Relaxed structures from a DFT study of the I2 stacking fault on (0001) in a random wurtzite Al0.5In0.5N alloy

They can include metastable forms and reference structures, such as a clean host or a free molecule. Learned potentials proposed many of the starting structures, and made any amorphous part.

The alloy (36 Al, 36 In and 72 N atoms), relaxed in r2SCAN:
144
Lattice="9.9583 -5.7494 0 0 11.4989 0 1.6597 -0.9582 16.0982" pbc="T T T"
Al 8.329 0.947 0.291
In 1.631 1.013 0.299
Al 6.712 3.753 0.307
In 9.902 3.797 0.256
Al 8.232 6.705 0.315
In 3.297 9.588 0.269
In 6.768 -1.872 0.351
Al 9.88 -1.807 0.368
Al 5.135 1.025 0.351
In 3.281 3.829 0.362
Al 1.559 6.701 0.357
In 4.955 6.727 0.358
N 5.208 1.045 2.247
N 6.697 3.6 2.22
N 8.085 6.726 2.22
N 9.883 -1.672 2.29
N 8.315 0.918 2.309
N 1.633 6.736 2.324
N 1.632 1.004 2.408
N 10 3.624 2.365
N 3.355 9.411 2.405
N 6.838 -2.006 2.476
N 3.124 3.956 2.469
N 4.968 6.875 2.51
Al 9.934 1.843 2.941
Al 1.556 4.885 2.912
Al 6.627 -3.815 3.008
In 9.812 -3.717 2.986
In 5.058 -0.953 3.031
Al 8.282 -0.912 3.009
Al 6.749 1.863 2.988
In 8.323 4.74 3.017
In 5.036 4.758 2.981
Al 3.279 7.621 2.988
In 3.431 1.933 3.084
In 1.677 10.515 3.102
N 1.541 4.765 4.797
N 6.732 -3.805 4.919
N 8.059 -1.03 4.943
N 9.78 2.005 4.855
N 3.3 7.643 4.88
N 6.685 1.878 5.012
N 5.064 4.5 5.123
N 9.718 -3.888 5.159
N 1.714 -0.664 5.23
N 4.971 -0.745 5.171
N 3.527 1.827 5.231
N 8.536 4.659 5.168
Al 8.185 -2.841 5.646
In 9.814 0.01 5.615
In 1.65 2.799 5.646
In 3.306 5.624 5.623
In 1.604 8.704 5.643
Al 9.971 -5.704 5.736
In 4.986 -2.809 5.719
Al 6.614 0.033 5.705
Al 8.263 2.826 5.661
In 6.741 5.691 5.71
Al 3.39 0.047 5.828
Al 5.082 2.74 5.793
N 9.981 -5.693 7.606
N 8.064 -2.752 7.555
N 8.133 2.757 7.61
N 3.51 -0.078 7.737
N 6.62 0.01 7.677
N 9.756 0.15 7.747
N 4.993 2.761 7.792
N 1.78 2.946 7.763
N 3.282 5.524 7.774
N 6.661 5.524 7.836
N 1.86 8.749 7.755
N 4.994 -2.685 7.913
Al 8.161 0.965 8.309
Al 6.607 3.705 8.342
In 4.963 6.699 8.35
In 8.294 -4.722 8.425
In 9.901 -1.893 8.355
Al 3.361 -1.845 8.447
Al 6.637 -1.814 8.38
Al 5.03 0.865 8.376
Al 3.347 3.74 8.389
In 9.913 3.816 8.362
In 1.639 6.745 8.416
In 1.76 0.932 8.465
N 8.136 0.889 10.198
N 6.656 3.774 10.232
N 6.865 -1.863 10.342
N 4.977 0.66 10.329
N 3.125 3.71 10.297
N 4.956 6.727 10.439
N 3.153 9.673 10.372
N 9.99 -2.066 10.479
N 10.097 3.966 10.506
N 1.566 6.958 10.532
N 8.52 -4.688 10.595
N 1.71 0.947 10.648
Al 6.69 -0.035 10.956
In 4.929 2.748 10.959
Al 10.048 -5.746 11.129
In 4.986 -2.768 11.052
Al 8.4 -2.837 11.091
Al 3.308 -0.064 11.052
In 9.871 -0.012 11.119
Al 1.612 2.828 11.068
In 8.366 2.824 11.08
In 3.227 5.732 11.097
In 6.685 5.737 11.066
Al 1.648 8.734 11.142
N 6.917 0.126 12.866
N 8.487 -2.726 12.994
N 3.344 -0.207 12.958
N 1.506 2.979 12.964
N 9.952 5.516 12.999
N 4.939 2.884 13.093
N 1.638 8.621 13.133
N 8.503 2.749 13.225
N 6.429 5.853 13.204
N 3.235 5.967 13.216
N 4.853 8.574 13.228
N 10.002 0.034 13.276
In 8.33 -4.759 13.669
In 6.682 -1.856 13.714
Al 10.005 -1.824 13.743
In 5.069 0.854 13.688
In 1.642 0.952 13.71
Al 3.26 9.526 13.681
Al 8.413 0.942 13.802
In 6.716 3.809 13.807
Al 9.996 3.788 13.763
In 3.227 3.923 13.805
Al 4.852 6.738 13.789
Al 1.624 6.754 13.794
N 3.261 -1.878 15.549
N 10.114 -1.787 15.671
N 8.388 0.942 15.75
N 9.816 3.928 15.707
N 1.627 6.55 15.725
N 4.767 6.579 15.692
N 8.406 -4.829 15.78
N 5.194 0.856 15.825
N 11.421 -4.631 15.903
N 6.705 -1.724 15.856
N 6.81 3.711 15.933
N 3.146 3.902 15.939

The alloy (36 Al, 36 In and 72 N atoms), relaxed in r2SCAN:
144
Lattice="9.9583 -5.7494 0 0 11.4989 0 -1.6597 -0.9582 16.1121" pbc="T T T"
In 3.278 9.569 0.242
Al 8.24 -4.764 0.324
In 1.639 0.996 0.276
Al 5.114 1.014 0.335
Al 8.33 0.95 0.271
Al 6.709 3.77 0.273
In 9.887 3.793 0.277
In 4.949 6.722 0.341
In 6.76 -1.874 0.358
Al 9.901 -1.818 0.363
In 3.297 3.819 0.367
Al 1.57 6.675 0.361
N 8.098 -4.687 2.241
N 5.163 1.023 2.236
N 6.699 3.638 2.171
N 8.311 0.933 2.27
N -0.029 4.06 2.288
N 1.653 6.681 2.347
N 3.301 -2.13 2.366
N 1.658 0.945 2.374
N -0.016 9.366 2.401
N 6.822 -1.993 2.496
N 3.174 3.939 2.477
N 4.952 6.874 2.481
Al 8.314 -0.897 2.933
Al 6.711 1.892 2.888
Al 0.003 7.558 2.922
Al 6.577 -3.803 3.035
In 4.989 -0.996 2.999
In -0.055 2.021 3.017
Al 1.603 4.817 2.976
In 5.067 4.776 3.004
In 8.289 4.823 2.998
Al 3.272 7.605 3.005
In 1.65 -1.026 3.118
In 3.392 1.919 3.127
N 8.226 -0.951 4.809
N 6.48 2.027 4.822
N 0.023 7.646 4.825
N 1.677 4.511 4.9
N 3.381 7.671 4.919
N 6.429 -3.899 4.98
N 4.711 -1.051 5.153
N 1.65 -0.745 5.236
N 0.168 1.856 5.185
N 5.234 4.646 5.168
N 8.36 5.099 5.15
N 3.363 1.887 5.297
Al 4.871 -2.899 5.644
In 8.254 -2.927 5.637
In 6.516 0.031 5.617
In 8.286 2.975 5.589
In 3.383 5.631 5.624
In 0.015 5.656 5.628
Al 4.986 2.838 5.732
Al 6.662 5.804 5.686
Al 3.276 0.022 5.84
Al 0.055 0.076 5.808
Al 1.707 2.786 5.783
In 1.677 8.682 5.755
N 4.753 -2.798 7.562
N 6.68 5.823 7.561
N 0.181 -0.058 7.727
N 4.855 2.769 7.667
N 8.523 3.008 7.714
N 8.404 -2.785 7.752
N 3.299 0.001 7.77
N 6.445 0.158 7.755
N 1.649 2.789 7.786
N -0.027 5.537 7.771
N 3.327 5.5 7.766
N 1.683 8.812 7.938
Al 4.857 0.97 8.346
Al 3.29 3.703 8.337
In 6.566 -1.889 8.362
Al 3.332 -1.835 8.408
Al 1.699 0.875 8.393
In 8.285 1.013 8.409
Al 0.014 3.755 8.388
In 6.634 3.838 8.357
In 1.663 6.693 8.353
In 4.967 6.732 8.409
Al 0.049 9.667 8.441
In 8.395 -4.796 8.463
N 4.826 0.89 10.227
N 3.335 3.782 10.226
N 1.65 0.67 10.341
N -0.207 3.718 10.294
N 3.548 -1.87 10.361
N 1.641 6.724 10.44
N -0.167 9.679 10.368
N 6.667 -2.063 10.486
N 8.208 1.217 10.527
N 6.787 3.975 10.503
N 8.346 -4.795 10.647
N 5.2 6.804 10.581
Al 3.372 -0.035 10.961
In 1.604 2.761 10.952
Al 8.246 -2.917 11.074
Al 5.082 -2.844 11.096
Al -0.016 -0.059 11.055
In 6.562 -0.01 11.134
In 5.053 2.837 11.077
Al 8.288 2.99 11.146
In -0.094 5.737 11.096
In 3.369 5.74 11.077
Al 6.73 5.758 11.131
In 1.661 8.73 11.053
N 3.596 0.122 12.872
N 8.146 -2.77 12.971
N 5.171 -2.731 13
N 0.019 -0.211 12.96
N 6.632 5.519 13
N 1.617 2.886 13.082
N 8.273 2.869 13.133
N 5.187 2.751 13.228
N 3.112 5.857 13.208
N -0.087 5.965 13.214
N 1.529 8.571 13.231
N 6.686 0.032 13.294
In 8.28 -4.798 13.716
In 3.361 -1.861 13.716
In 1.746 0.858 13.679
In 5.012 6.737 13.684
Al -0.067 9.52 13.684
Al 6.687 -1.83 13.756
Al 5.09 0.942 13.804
Al 8.267 1.005 13.806
In 3.392 3.808 13.797
Al 6.679 3.794 13.771
In -0.089 3.922 13.809
Al 1.528 6.733 13.79
N -0.078 9.603 15.55
N 6.799 -1.796 15.69
N 8.278 0.798 15.742
N 6.502 3.947 15.718
N 1.441 6.561 15.688
N 1.869 0.855 15.812
N 5.059 0.941 15.755
N 5.085 6.673 15.792
N 8.113 -4.633 15.908
N 3.374 -1.738 15.861
N 3.485 3.714 15.913
N -0.159 3.887 15.94

The alloy (36 Al, 36 In and 72 N atoms), relaxed in r2SCAN:
144
Lattice="9.9583 -5.7494 0 0 11.4989 0 0 1.9165 16.0985" pbc="T T T"
In 9.884 3.789 0.25
Al 8.316 0.943 0.281
In 1.639 0.995 0.302
Al 5.112 1.008 0.333
Al 6.685 3.757 0.302
Al 8.257 6.723 0.312
In 3.302 9.552 0.268
In 6.783 -1.882 0.366
Al 9.907 -1.784 0.389
In 3.295 3.841 0.36
Al 1.573 6.682 0.36
In 4.974 6.718 0.376
N 5.142 1.004 2.221
N 6.624 3.606 2.215
N 8.16 6.767 2.209
N 9.941 -1.616 2.331
N 8.269 0.913 2.284
N 1.651 6.709 2.33
N 1.644 0.935 2.418
N 9.921 3.599 2.367
N 3.363 9.325 2.413
N 6.877 -2.027 2.499
N 3.156 3.977 2.457
N 5.023 6.876 2.524
Al 6.667 1.847 2.93
Al 9.919 1.797 2.888
In 9.893 -3.669 2.976
In 5.056 -1.004 2.988
Al 8.298 -0.896 3.017
In 8.253 4.775 2.964
Al 1.634 4.886 3.02
Al 3.3 7.538 3.019
Al 6.698 7.654 3.038
In 1.66 10.415 3.05
In 3.397 1.954 3.069
In 5.021 4.791 3.096
N 9.863 1.845 4.77
N 6.407 1.823 4.896
N 3.33 7.347 4.926
N 8.09 -0.993 4.957
N 1.825 4.721 4.977
N 6.854 7.529 4.97
N 5.06 -0.934 5.127
N 0.037 2.251 5.139
N 8.14 4.912 5.101
N 3.338 2.141 5.2
N 1.68 10.52 5.165
N 5.023 4.759 5.271
Al 8.273 -2.813 5.622
In 9.944 -0.115 5.615
Al 6.574 0.026 5.639
In 8.176 2.85 5.611
In 5.031 8.485 5.62
Al 1.721 2.967 5.734
Al 3.348 5.617 5.741
Al 6.602 5.752 5.75
In 9.934 5.922 5.706
In 1.639 8.45 5.661
Al 4.98 2.891 5.766
In 3.362 0.116 5.856
N 8.291 -2.807 7.509
N 6.447 0.135 7.557
N 1.84 2.821 7.675
N 4.979 2.873 7.717
N 8.103 3.022 7.75
N 6.477 5.671 7.674
N 0.119 5.805 7.73
N 3.29 5.644 7.754
N 1.612 8.388 7.802
N 4.971 8.377 7.764
N 0.202 11.676 7.813
N 3.355 0.216 8.02
Al 6.516 3.853 8.324
Al 4.918 6.582 8.335
In 3.3 9.573 8.343
In 6.606 -1.86 8.378
In 8.265 0.987 8.37
Al 5.016 1.064 8.423
Al 3.364 3.742 8.355
In 0.074 3.792 8.432
In 9.935 3.903 8.407
Al 1.67 6.605 8.393
In 8.251 6.731 8.38
Al 1.711 1.068 8.475
N 6.481 3.77 10.21
N 4.974 6.658 10.223
N 3.312 3.537 10.315
N 1.453 6.581 10.296
N 5.223 1.016 10.37
N 1.493 1.068 10.393
N 3.295 9.601 10.433
N 8.337 0.815 10.489
N 9.864 4.095 10.53
N 8.431 6.856 10.518
N 6.858 -1.812 10.56
N 0.042 3.824 10.626
In 3.328 0.109 11.041
Al 5.032 2.845 10.959
In 3.259 5.623 10.954
Al 8.384 -2.859 11.13
Al 6.748 0.035 11.092
Al 9.908 -0.049 11.069
Al 1.642 2.823 11.058
In 8.217 2.87 11.126
In 6.695 5.712 11.07
Al 9.944 5.87 11.146
In 1.563 8.61 11.087
In 5.026 8.621 11.061
N 5.252 3 12.87
N 8.295 -3.098 13.002
N 6.834 0.143 12.995
N 9.806 0.102 12.964
N 1.678 2.672 12.965
N 9.934 5.748 13.139
N 3.278 5.759 13.081
N 3.192 -0.051 13.225
N 6.842 5.626 13.217
N 4.773 8.734 13.192
N 1.575 8.843 13.208
N 8.342 2.908 13.285
In 6.668 -1.885 13.678
In 9.943 -1.915 13.724
Al 1.601 0.899 13.684
In 5.024 1.012 13.71
Al 8.349 1.046 13.747
In 3.405 3.735 13.686
Al 6.748 3.82 13.798
Al 9.925 3.877 13.797
In 5.053 6.69 13.788
Al 8.331 6.668 13.762
In 1.569 6.799 13.797
Al 3.194 9.609 13.784
N 1.604 0.976 15.559
N 8.463 1.081 15.679
N 9.931 3.664 15.734
N 6.713 3.815 15.747
N 8.149 6.809 15.711
N 3.121 9.43 15.687
N 6.758 -1.957 15.784
N 3.524 3.735 15.819
N 9.785 -1.741 15.919
N 5.047 1.126 15.858
N 5.147 6.595 15.901
N 1.5 6.773 15.923

The alloy (36 Al, 36 In and 72 N atoms), relaxed in r2SCAN:
144
Lattice="9.9583 -5.7494 0 0 11.4989 0 -1.6597 0.9582 16.1092" pbc="T T T"
In 3.304 -1.908 0.255
In 6.777 -1.871 0.346
In 1.637 1.008 0.259
Al 5.117 1.025 0.328
Al 8.327 0.953 0.288
In 3.288 3.823 0.32
Al 6.69 3.767 0.277
In 9.879 3.804 0.278
Al 8.246 6.721 0.31
Al 9.908 -1.81 0.374
Al 1.574 6.693 0.362
In 4.967 6.729 0.38
N 5.151 1.047 2.223
N 6.63 3.62 2.174
N 8.121 6.76 2.216
N 8.3 0.927 2.309
N -0.004 4.057 2.309
N 1.662 6.72 2.339
N 1.641 0.952 2.35
N 3.136 3.927 2.412
N -0.042 9.385 2.405
N 3.376 9.421 2.39
N 6.883 -1.994 2.473
N 5.003 6.894 2.549
Al 6.679 1.892 2.928
Al -0.009 7.579 2.924
Al 6.685 -3.792 3.037
In 5.097 -0.948 3.004
Al 8.355 -0.92 2.98
In -0.077 1.994 3.017
In 4.982 4.762 3.004
In 8.206 4.774 3.007
Al 1.626 4.851 2.969
Al 3.297 7.648 3.002
In 3.363 1.927 3.1
In 1.658 10.476 3.06
N -0.018 7.675 4.815
N 8.256 -1.052 4.877
N 6.445 2.008 4.896
N 1.811 4.637 4.882
N 3.317 7.717 4.886
N 6.828 -3.759 4.973
N 4.895 4.579 5.148
N 1.675 -0.764 5.162
N 5.227 -0.797 5.156
N 0.002 1.689 5.177
N 7.982 4.874 5.157
N 3.284 1.876 5.261
Al 6.735 -1.924 5.589
In 8.21 0.956 5.59
In 5.033 6.675 5.621
In 3.426 -1.817 5.724
Al 4.953 1.023 5.714
Al 3.292 3.749 5.735
In 0.038 3.774 5.733
Al 6.492 3.77 5.677
In 1.655 6.635 5.654
Al 8.288 6.694 5.711
In -0.096 9.659 5.662
Al 1.662 0.973 5.833
N 6.726 -1.977 7.483
N 4.821 1.047 7.634
N 6.408 3.663 7.575
N 8.434 6.618 7.608
N 8.487 0.866 7.728
N 3.251 3.787 7.706
N 1.662 0.973 7.8
N 1.645 6.51 7.823
N 4.781 6.606 7.77
N -0.02 9.782 7.788
N 3.362 -1.69 7.857
N 0.223 3.872 7.896
In 6.597 0 8.314
Al 4.845 2.846 8.275
Al 3.261 5.629 8.344
In 1.663 8.609 8.334
In 5.028 -2.875 8.444
Al 0.018 0.062 8.393
Al 3.322 0.104 8.411
Al 1.716 2.808 8.419
In 8.243 2.901 8.39
Al 0.027 5.687 8.418
In 6.641 5.676 8.352
In 8.387 -2.907 8.454
N 4.827 2.786 10.174
N 3.311 5.697 10.236
N -0.168 0.099 10.338
N -0.234 5.659 10.313
N 3.527 0.064 10.372
N 1.66 2.599 10.366
N 1.632 8.644 10.43
N 6.659 -0.159 10.453
N 8.182 3.135 10.511
N 6.788 5.878 10.501
N 8.339 -2.882 10.645
N 5.21 -2.787 10.615
Al 3.375 1.889 10.973
In 1.575 4.689 10.968
Al 6.731 -3.838 11.142
Al 8.231 -1.001 11.077
In 1.653 -0.851 11.059
Al 5.074 -0.927 11.089
Al -0.015 1.855 11.052
In 6.552 1.89 11.125
In 5.041 4.738 11.052
Al 8.286 4.903 11.142
In -0.109 7.68 11.104
In 3.36 7.663 11.077
N 3.606 2.049 12.872
N 8.137 -0.851 12.969
N 5.174 -0.808 12.996
N 0.015 1.701 12.956
N 6.634 7.431 13.008
N 1.608 4.812 13.094
N 8.276 4.785 13.132
N 5.182 4.667 13.208
N 3.109 7.783 13.207
N -0.085 7.897 13.224
N 1.531 10.493 13.234
N 6.687 1.951 13.286
In 8.279 -2.878 13.71
In 5.012 -2.842 13.678
In 3.366 0.063 13.709
In 1.746 2.776 13.66
Al -0.066 11.436 13.69
Al 6.687 0.093 13.759
Al 5.095 2.865 13.802
Al 8.264 2.927 13.812
In 3.395 5.735 13.788
Al 6.674 5.703 13.764
In -0.102 5.85 13.804
Al 1.535 8.658 13.803
N -0.072 11.517 15.558
N 6.81 0.131 15.691
N 6.491 5.853 15.708
N 1.46 8.494 15.708
N 5.09 -2.91 15.79
N 8.273 2.723 15.751
N 1.872 2.769 15.788
N 5.064 2.863 15.751
N 8.11 -2.708 15.898
N 3.394 0.189 15.852
N 3.483 5.647 15.905
N -0.166 5.823 15.932

The alloy (36 Al, 36 In and 72 N atoms), relaxed in r2SCAN:
144
Lattice="9.9583 -5.7494 0 0 11.4989 0 0 -1.9165 16.1158" pbc="T T T"
In 3.307 -1.908 0.239
Al 8.246 -4.781 0.311
In 6.775 -1.867 0.338
In 1.644 1 0.255
Al 5.121 1.02 0.318
Al 8.325 0.951 0.281
In 3.294 3.825 0.331
Al 6.691 3.768 0.278
In 9.883 3.804 0.273
Al 9.908 -1.809 0.381
Al 1.576 6.693 0.362
In 4.973 6.729 0.381
N 8.123 -4.746 2.218
N 5.16 1.029 2.21
N 6.628 3.625 2.175
N 9.954 -1.69 2.326
N 1.659 0.93 2.348
N 8.29 0.922 2.3
N 1.664 6.722 2.337
N 3.378 -2.081 2.366
N 9.928 3.63 2.401
N 3.147 3.929 2.426
N 6.875 -1.987 2.459
N 5.018 6.898 2.544
Al 9.931 1.821 2.91
Al 6.668 1.894 2.924
Al 6.697 -3.776 3.035
In 9.897 -3.774 2.992
In 5.083 -0.961 3.018
Al 8.337 -0.922 2.986
In 4.992 4.776 3.024
In 8.22 4.761 3.011
Al 1.636 4.86 2.971
Al 3.313 7.654 2.985
In 1.673 -1.041 3.083
In 3.386 1.914 3.077
N 9.879 1.898 4.795
N 8.206 -1.057 4.892
N 6.405 2.026 4.887
N 1.827 4.669 4.892
N 3.348 7.728 4.855
N 6.856 -3.719 4.968
N 1.696 -0.794 5.193
N 5.172 -0.815 5.165
N 0.033 1.66 5.153
N 3.318 1.869 5.23
N 4.911 4.626 5.181
N 8.017 4.855 5.164
In 8.138 0.953 5.586
In 0.032 3.762 5.642
In 1.653 6.705 5.598
In 5.076 6.735 5.626
Al 8.299 -4.809 5.672
Al 6.675 -1.897 5.652
Al 4.955 0.996 5.738
Al 3.313 3.734 5.702
Al 6.503 3.785 5.69
In 9.888 3.858 5.689
In 3.408 -1.877 5.831
Al 1.714 0.968 5.801
N 8.335 -4.831 7.546
N 6.479 -1.848 7.598
N 3.288 3.646 7.642
N 6.43 3.696 7.598
N 8.05 0.822 7.724
N 4.924 0.913 7.701
N 1.87 0.999 7.742
N 1.649 6.936 7.733
N 0.19 3.769 7.776
N 5.003 6.943 7.778
N 0.134 9.484 7.806
N 3.34 -1.917 7.998
In 8.26 -2.85 8.341
Al 6.485 -0.049 8.29
Al 4.903 2.77 8.27
In 3.319 5.717 8.267
Al 5.005 -2.798 8.441
Al 3.36 -0.041 8.423
In 9.924 0.059 8.403
Al 1.706 2.812 8.362
In 8.246 2.843 8.415
In 6.64 5.714 8.394
In 0.093 0.022 8.456
Al 1.685 8.669 8.479
N 6.466 -0.108 10.187
N 4.97 2.846 10.168
N 1.447 2.772 10.272
N 5.201 -2.833 10.391
N 3.306 -0.25 10.375
N 3.287 5.757 10.373
N 1.494 8.705 10.404
N 8.33 -3.026 10.473
N 9.848 0.263 10.528
N 8.423 3.003 10.55
N 6.863 5.827 10.579
N 0.044 0.002 10.653
Al 5.018 -0.998 10.98
In 3.251 1.833 10.966
In 6.669 1.855 11.048
Al 9.909 -3.87 11.076
Al 6.748 -3.814 11.091
Al 1.64 -1.015 11.07
In 8.209 -0.976 11.132
In 1.555 4.794 11.089
In 5.015 4.793 11.061
Al 8.387 4.795 11.147
In 3.32 7.746 11.064
Al 9.934 2.026 11.173
N 5.259 -0.831 12.876
N 6.843 -3.693 12.997
N 9.812 -3.718 12.97
N 1.675 -1.167 12.972
N 8.296 4.566 13.017
N 3.277 1.945 13.091
N 9.93 1.909 13.149
N 6.834 1.793 13.206
N 4.767 4.908 13.192
N 1.576 5.019 13.215
N 3.192 7.61 13.236
N 8.345 -0.923 13.292
In 9.939 -5.744 13.722
In 5.03 -2.819 13.702
In 3.406 -0.092 13.666
In 6.669 5.779 13.685
Al 1.594 8.561 13.689
Al 8.354 -2.783 13.759
Al 6.751 -0.01 13.804
Al 9.924 0.049 13.815
Al 8.329 2.831 13.765
In 5.057 2.867 13.797
In 1.567 2.978 13.815
Al 3.194 5.778 13.805
N 1.59 8.639 15.555
N 8.474 -2.746 15.693
N 8.151 2.977 15.713
N 3.123 5.612 15.708
N 5.054 -2.686 15.839
N 9.935 -0.154 15.755
N 3.535 -0.1 15.796
N 6.724 -0.01 15.752
N 6.752 5.715 15.795
N 9.774 -5.583 15.915
N 5.144 2.774 15.91
N 1.497 2.946 15.945

The alloy (36 Al, 36 In and 72 N atoms), relaxed in r2SCAN:
144
Lattice="9.9583 -5.7494 0 0 11.4989 0 1.6597 0.9582 16.1137" pbc="T T T"
In 6.776 -1.872 0.34
In 1.644 1.006 0.27
Al 5.119 1.024 0.327
Al 8.326 0.951 0.279
In 3.295 3.819 0.329
Al 6.692 3.763 0.272
In 9.876 3.796 0.272
Al 8.243 6.72 0.313
In 3.305 9.586 0.251
Al 9.91 -1.813 0.379
Al 1.578 6.687 0.362
In 4.972 6.724 0.377
N 5.16 1.05 2.221
N 6.636 3.619 2.165
N 8.108 6.763 2.221
N 9.959 -1.694 2.325
N 8.295 0.929 2.296
N 1.672 6.715 2.34
N 1.658 0.952 2.368
N 9.907 3.618 2.4
N 3.156 3.924 2.419
N 3.378 9.421 2.386
N 6.881 -1.985 2.463
N 5.016 6.894 2.54
Al 9.942 1.81 2.918
Al 6.679 1.901 2.938
In 9.875 -3.776 3.005
In 5.096 -0.942 3.003
Al 8.345 -0.906 2.972
Al 1.646 4.846 2.97
In 5.005 4.765 3.009
In 8.206 4.772 3.006
Al 3.318 7.647 2.991
Al 6.679 7.73 3.048
In 1.645 10.459 3.044
In 3.39 1.927 3.113
N 9.924 1.871 4.809
N 8.227 -1.014 4.864
N 6.435 2.039 4.916
N 1.851 4.629 4.888
N 3.365 7.718 4.868
N 6.807 7.803 4.995
N 5.198 -0.778 5.15
N 4.946 4.588 5.146
N 7.986 4.882 5.147
N 1.621 10.698 5.147
N 9.932 -4.097 5.18
N 3.317 1.874 5.279
In 9.982 -1.987 5.615
Al 6.716 -1.845 5.629
In 8.168 0.971 5.625
In 1.695 6.65 5.612
In 5.056 6.667 5.648
Al 3.362 3.757 5.737
Al 6.527 3.791 5.739
In 9.824 3.846 5.659
Al 8.226 6.701 5.709
In 3.396 9.686 5.691
Al 1.675 0.957 5.766
Al 4.985 1.018 5.772
N 6.689 -1.689 7.558
N 8.078 6.613 7.613
N 10.015 -1.93 7.723
N 1.802 0.884 7.653
N 4.991 0.976 7.748
N 6.572 3.765 7.704
N 3.513 3.873 7.688
N 1.852 6.641 7.75
N 8.108 1.051 7.776
N 9.709 3.689 7.786
N 4.977 6.516 7.821
N 3.337 9.798 7.814
Al 6.592 5.63 8.306
In 5.031 8.617 8.291
In 8.268 -2.881 8.412
Al 3.348 0.076 8.401
Al 6.61 0.055 8.366
In 9.927 0.068 8.402
Al 5.007 2.813 8.354
Al 8.135 2.849 8.359
Al 3.357 5.671 8.366
In 9.932 5.75 8.365
In 1.64 8.681 8.419
In 1.783 2.869 8.474
N 8.123 2.779 10.239
N 6.657 5.698 10.201
N 6.819 0.018 10.342
N 3.154 0.101 10.346
N 4.956 2.597 10.319
N 3.096 5.627 10.276
N 4.971 8.637 10.391
N 9.982 -0.138 10.52
N 10.101 5.891 10.513
N 1.564 8.882 10.542
N 8.506 -2.792 10.593
N 1.706 2.871 10.662
In 4.917 4.682 10.941
Al 6.667 1.86 10.962
Al 10.044 -3.826 11.14
In 4.954 -0.873 11.069
Al 8.386 -0.934 11.091
Al 3.3 1.856 11.058
Al 1.601 4.748 11.091
In 8.364 4.739 11.064
In 6.678 7.649 11.081
In 3.232 7.656 11.08
Al 1.648 10.659 11.148
In 9.874 1.911 11.155
N 6.91 2.029 12.867
N 9.951 -4.064 13.009
N 8.488 -0.815 13.001
N 3.338 1.698 12.963
N 1.509 4.894 12.983
N 4.935 4.807 13.072
N 1.635 10.537 13.139
N 4.843 -1.017 13.242
N 8.501 4.663 13.217
N 6.425 7.775 13.208
N 3.239 7.885 13.209
N 10.005 1.95 13.307
In 8.327 -2.847 13.682
Al 3.251 -0.065 13.698
In 6.679 0.052 13.716
In 5.064 2.776 13.664
In 1.641 2.866 13.72
Al 10.009 0.087 13.761
Al 8.406 2.857 13.803
In 6.713 5.729 13.791
Al 9.992 5.705 13.767
In 3.229 5.844 13.808
Al 4.851 8.648 13.806
Al 1.63 8.671 13.809
N 3.247 0.018 15.567
N 10.133 0.125 15.696
N 8.38 2.86 15.749
N 9.811 5.853 15.712
N 1.64 8.466 15.75
N 4.781 8.487 15.71
N 8.411 -2.911 15.791
N 5.193 2.769 15.793
N 11.433 -2.713 15.914
N 6.711 0.188 15.856
N 6.803 5.643 15.905
N 3.158 5.816 15.939
